Relaxed crystal structures

Mn3ReO6 (Pc), relaxed in r2SCAN:
{"group": "Pc", "cell": {"a": 5.244, "b": 5.309, "c": 9.276, "beta": 124.09}, "sites": [["Mn", "2a", 0, 0.2076, 0], ["Mn", "2a", 0.2487, 0.2581, 0.753], ["Mn", "2a", 0.4814, 0.2904, 0.486], ["Re", "2a", 0.7504, 0.2358, 0.2578], ["O", "2a", 0.0047, 0.4774, 0.8396], ["O", "2a", 0.1258, 0.0399, 0.333], ["O", "2a", 0.3758, 0.396, 0.2087], ["O", "2a", 0.5444, 0.0812, 0.6964], ["O", "2a", 0.6395, 0.3206, 0.0244], ["O", "2a", 0.8714, 0.1725, 0.5013]]}

Li2MnReO6 (R3), relaxed in r2SCAN:
{"group": "R3", "cell": {"a": 5, "c": 26.583}, "sites": [["Mn", "3a", 0, 0, 0], ["Mn", "3a", 0, 0, 0.4981], ["Re", "3a", 0, 0, 0.2465], ["Re", "3a", 0, 0, 0.75], ["Li", "3a", 0, 0, 0.1398], ["Li", "3a", 0, 0, 0.3556], ["Li", "3a", 0, 0, 0.6439], ["Li", "3a", 0, 0, 0.8987], ["O", "9b", 0.3406, 0.2831, 0.0365], ["O", "9b", 0.6654, 0.7226, 0.9563], ["O", "9b", 0.987, 0.3595, 0.1188], ["O", "9b", 0.0203, 0.6445, 0.8735]]}

Li2MnReO6 (R3), relaxed in r2SCAN:
{"group": "R3", "cell": {"a": 5.049, "c": 27.117}, "sites": [["Mn", "3a", 0, 0, 0], ["Mn", "3a", 0, 0, 0.3542], ["Re", "3a", 0, 0, 0.2434], ["Re", "3a", 0, 0, 0.758], ["Li", "3a", 0, 0, 0.0971], ["Li", "3a", 0, 0, 0.5009], ["Li", "3a", 0, 0, 0.6465], ["Li", "3a", 0, 0, 0.9046], ["O", "9b", 0.3346, 0.2784, 0.0412], ["O", "9b", 0.6619, 0.721, 0.9614], ["O", "9b", 0.9833, 0.3566, 0.1216], ["O", "9b", 0.0186, 0.6469, 0.88]]}

Mn3Re2O12 (R-3), relaxed in r2SCAN:
{"group": "R-3", "cell": {"a": 4.823, "c": 26.442}, "sites": [["Mn", "6c", 0, 0, 0.3334], ["Mn", "3b", 0, 0, 0.5], ["Re", "6c", 0, 0, 0.088], ["O", "18f", 0.3398, 0.3385, 0.0384], ["O", "18f", 1.0109, 0.3211, 0.1203]]}

Mn2ReO7 (R-3m), relaxed in r2SCAN:
{"group": "R-3m", "cell": {"a": 5.562, "c": 26.32}, "sites": [["Mn", "3a", 0, 0, 0], ["Mn", "9d", 0.5, 0, 0.5], ["Re", "6c", 0, 0, 0.4104], ["O", "6c", 0, 0, 0.1307], ["O", "18h", 0.1594, 0.8406, 0.6202], ["O", "18h", 0.1646, 0.8354, 0.2059]]}

Li2MnReO6 (R3), relaxed in r2SCAN:
{"group": "R3", "cell": {"a": 4.973, "c": 27.422}, "sites": [["Mn", "3a", 0, 0, 0.0046], ["Mn", "3a", 0, 0, 0.3333], ["Re", "3a", 0, 0, 0.5798], ["Re", "3a", 0, 0, 0.7521], ["Li", "3a", 0, 0, 0.1549], ["Li", "3a", 0, 0, 0.245], ["Li", "3a", 0, 0, 0.4271], ["Li", "3a", 0, 0, 0.9049], ["O", "9b", 0.359, 0.3707, 0.0387], ["O", "9b", 0.6479, 0.6524, 0.9578], ["O", "9b", 0.9635, 0.3146, 0.1166], ["O", "9b", 0.3669, 0.3449, 0.8795]]}

Li2MnReO6 (R-3), relaxed in r2SCAN:
{"group": "R-3", "cell": {"a": 4.988, "c": 26.746}, "sites": [["Li", "6c", 0, 0, 0.0972], ["Li", "6c", 0, 0, 0.3537], ["Mn", "3a", 0, 0, 0], ["Mn", "3b", 0, 0, 0.5], ["Re", "6c", 0, 0, 0.2467], ["O", "18f", 0.0016, 0.3884, 0.3741], ["O", "18f", 0.0136, 0.3722, 0.8778]]}

Mn2ReO6 (P-31m), relaxed in r2SCAN:
{"group": "P-31m", "cell": {"a": 4.853, "c": 4.365}, "sites": [["Mn", "2c", "1/3", "2/3", 0], ["Re", "1b", 0, 0, 0.5], ["O", "6k", 0.3229, 0, 0.2473]]}

MnPtReO7 (C2/m), relaxed in r2SCAN:
{"group": "C2/m", "cell": {"a": 9.96, "b": 5.833, "c": 10.813, "beta": 127.89}, "sites": [["Mn", "2b", 0, 0.5, 0], ["Mn", "2c", 0, 0, 0.5], ["Pt", "4e", 0.25, 0.25, 0], ["Re", "4i", 0.1836, 0, 0.276], ["O", "4i", 0.2518, 0, 0.1274], ["O", "8j", 0.0047, 0.2571, 0.123], ["O", "4i", 0.2363, 0.5, 0.1169], ["O", "4i", 0.0821, 0, 0.3611], ["O", "8j", 0.3222, 0.2293, 0.3706]]}
